Relaxed surfaces of Fe5Ni4 (I4/mmm)

Miller indices refer to the conventional cell with roughly a = 2.5 Å, c = 32.2 Å. A slab's termination, or an adsorbate's site, needn't be the most stable one. Unless it was free, the lattice is the bulk crystal's, which may come from another functional.

A (1 1 16) slab (40 Fe and 32 Ni atoms, net moment 140.4 μB), relaxed in r2SCAN with the first 27 atoms held:
72
Lattice="3.5467 0 0 1.7733 21.4524 0 0 0 24.621" pbc="T T F"
Ni 1.773 17.229 10.423
Fe 1.773 14.728 10.582
Ni 1.773 12.225 10.739
Fe 1.773 9.725 10.9
Ni 1.773 7.226 11.061
Fe 1.773 4.722 11.217
Ni 1.773 2.221 11.377
Fe 3.547 21.178 11.54
Fe 3.547 18.553 11.59
Ni 3.547 16.057 11.754
Fe 3.547 13.556 11.913
Ni 3.547 11.052 12.07
Fe 3.547 8.553 12.23
Ni 3.547 6.053 12.391
Fe 3.547 3.55 12.548
Ni 3.547 1.049 12.707
Fe 1.773 17.38 12.92
Fe 1.773 20.005 12.87
Ni 1.773 14.884 13.084
Fe 1.773 12.383 13.243
Ni 1.773 9.879 13.4
Fe 1.773 7.38 13.56
Ni 1.773 4.88 13.721
Fe 1.773 2.377 13.878
Ni 3.547 21.328 14.037
Fe 3.547 18.832 14.201
Fe 3.547 16.207 14.25
Ni 3.547 10.811 7.249
Fe 3.547 8.348 7.303
Ni 3.547 5.82 7.519
Fe 3.547 3.325 7.63
Fe 3.547 0.684 7.666
Ni 1.773 19.646 7.922
Fe 1.773 17.16 7.998
Ni 1.773 14.618 8.179
Fe 1.773 12.14 8.269
Ni 1.773 9.584 8.356
Fe 1.773 7.069 8.553
Ni 1.773 4.546 8.662
Fe 1.773 2.036 8.837
Fe 3.547 20.909 8.93
Ni 3.547 18.372 9.04
Fe 3.547 15.888 9.242
Ni 3.547 13.376 9.333
Fe 3.547 10.882 9.618
Ni 3.547 8.387 9.71
Fe 3.547 5.884 9.913
Ni 3.547 3.38 10.03
Fe 3.547 0.89 10.22
Fe 1.773 19.727 10.294
Ni 3.547 13.72 14.429
Fe 3.547 11.218 14.549
Ni 3.547 8.718 14.756
Fe 3.547 6.22 14.865
Ni 3.547 3.721 15.052
Fe 3.547 1.232 15.222
Ni 1.773 20.211 15.441
Fe 1.773 17.663 15.541
Fe 1.773 15.075 15.625
Ni 1.773 12.562 15.8
Fe 1.773 10.041 15.911
Ni 1.773 7.544 16.126
Fe 1.773 5.008 16.248
Ni 1.773 2.506 16.352
Fe 1.773 0.022 16.468
Ni 3.547 18.948 16.559
Fe 3.547 13.792 16.825
Fe 3.547 16.443 16.791
Ni 3.547 11.284 16.94
Fe 3.547 8.749 17.171
Ni 3.547 6.245 17.253
Fe 3.547 3.64 17.427
